Relaxed crystal structures

Co2V2O7 (P-1), relaxed in r2SCAN:
{"group": "P-1", "cell": {"a": 4.915, "b": 5.357, "c": 10.477, "alpha": 101.2, "beta": 102.18, "gamma": 98.38}, "sites": [["Co", "2i", 0.0107, 0.2883, 0.0825], ["Co", "2i", 0.0596, 0.282, 0.5821], ["V", "2i", 0.3534, 0.2944, 0.8606], ["V", "2i", 0.4608, 0.1571, 0.3565], ["O", "2i", 0.1261, 0.4711, 0.7835], ["O", "2i", 0.1823, 0.0754, 0.9268], ["O", "2i", 0.1997, 0.0619, 0.4334], ["O", "2i", 0.2619, 0.6103, 0.5405], ["O", "2i", 0.2927, 0.5837, 0.0431], ["O", "2i", 0.3247, 0.261, 0.2245], ["O", "2i", 0.3988, 0.1238, 0.7057]]}

Co2V2O7 (P21/c), relaxed in r2SCAN:
{"group": "P2_1/c", "cell": {"a": 6.571, "b": 8.301, "c": 9.4, "beta": 100.37}, "sites": [["Co", "4e", 0.1459, 0.1221, 0.4632], ["Co", "4e", 0.3041, 0.1121, 0.179], ["V", "4e", 0.1945, 0.0193, 0.8121], ["V", "4e", 0.3625, 0.7413, 0.0311], ["O", "4e", 0.0294, 0.081, 0.2487], ["O", "4e", 0.1479, 0.6207, 0.9953], ["O", "4e", 0.1717, 0.1314, 0.9595], ["O", "4e", 0.2522, 0.1443, 0.6804], ["O", "4e", 0.3232, 0.6228, 0.651], ["O", "4e", 0.3941, 0.6317, 0.3753], ["O", "4e", 0.4265, 0.1274, 0.395]]}

Co2As2O7 (P21/c), relaxed in r2SCAN:
{"group": "P2_1/c", "cell": {"a": 6.62, "b": 8.23, "c": 9.395, "beta": 102.13}, "sites": [["Co", "4e", 0.1524, 0.1218, 0.4697], ["Co", "4e", 0.3065, 0.1136, 0.1848], ["As", "4e", 0.1776, 0.0213, 0.8175], ["As", "4e", 0.347, 0.7498, 0.0406], ["O", "4e", 0.0258, 0.0973, 0.2507], ["O", "4e", 0.1455, 0.6254, 0.9845], ["O", "4e", 0.1575, 0.1295, 0.9653], ["O", "4e", 0.2646, 0.1319, 0.6913], ["O", "4e", 0.306, 0.6227, 0.668], ["O", "4e", 0.3805, 0.6242, 0.3877], ["O", "4e", 0.436, 0.1389, 0.4065]]}

Cu2W2O7 (P-1), relaxed in r2SCAN:
{"group": "P-1", "cell": {"a": 5.365, "b": 5.651, "c": 10.162, "alpha": 96.75, "beta": 100.34, "gamma": 97.89}, "sites": [["Cu", "2i", -0.0187, 0.2255, 0.0823], ["Cu", "2i", -0.0384, 0.2912, 0.5449], ["W", "2i", 0.3829, 0.335, 0.8606], ["W", "2i", 0.3614, 0.1676, 0.3133], ["O", "2i", 0.1901, 0.3707, 0.7072], ["O", "2i", 0.1832, 0.1091, 0.9183], ["O", "2i", 0.0927, 0.1111, 0.3884], ["O", "2i", 0.3749, 0.7322, 0.553], ["O", "2i", 0.3166, 0.6082, -0.0303], ["O", "2i", 0.3156, 0.3946, 0.201], ["O", "2i", 0.5893, 0.1094, 0.7826]]}

Co2V2O7 (P-1), relaxed in r2SCAN:
{"group": "P-1", "cell": {"a": 5.111, "b": 5.38, "c": 10.471, "alpha": 102, "beta": 100.06, "gamma": 102.92}, "sites": [["Co", "2i", 0.0088, 0.3619, 0.1191], ["Co", "2i", 0.0469, 0.2954, 0.5723], ["V", "2i", 0.3683, 0.2677, 0.8752], ["V", "2i", 0.4299, 0.1549, 0.3525], ["O", "2i", 0.1238, 0.3674, 0.7694], ["O", "2i", 0.2265, 0.0045, 0.9224], ["O", "2i", 0.2179, 0.0731, 0.4563], ["O", "2i", 0.2553, 0.6361, 0.5546], ["O", "2i", 0.2806, 0.5335, 0.0213], ["O", "2i", 0.2883, 0.3111, 0.2509], ["O", "2i", 0.5156, 0.1306, 0.7435]]}
